Relaxed structures: Sc2PCl3

The amount of S in Sc2PCl3 was varied, by putting it in place of one Cl atom (4-fold site) in cells of 24 and 12 atoms. In each cell the atoms and the lattice relaxed.

S substituting for Cl (4-fold site) in Sc2PCl3 (P4/mmm), 8.33% S, relaxed in PBEsol (VASP):
{"group": "I4/mmm", "cell": {"a": 10.337, "c": 9.867}, "sites": [["Cl", "2b", 0, 0, 0.5], ["Cl", "4c", 0, 0.5, 0], ["Cl", "16n", 0, 0.2541, 0.2518], ["P", "8h", 0.2499, 0.2499, 0.5], ["S", "2a", 0, 0, 0], ["Sc", "8i", 0, 0.2419, 0], ["Sc", "8j", 0, 0.2518, 0.5]]}

S substituting for Cl (4-fold site) in Sc2PCl3 (P4/mmm), 16.7% S, relaxed in PBEsol (VASP):
{"group": "I4/mmm", "cell": {"a": 7.313, "c": 9.866}, "sites": [["Cl", "2b", 0, 0, 0.5], ["Cl", "8f", 0.25, 0.25, 0.25], ["P", "4c", 0, 0.5, 0], ["S", "2a", 0, 0, 0], ["Sc", "8h", 0.2428, 0.2428, 0]]}
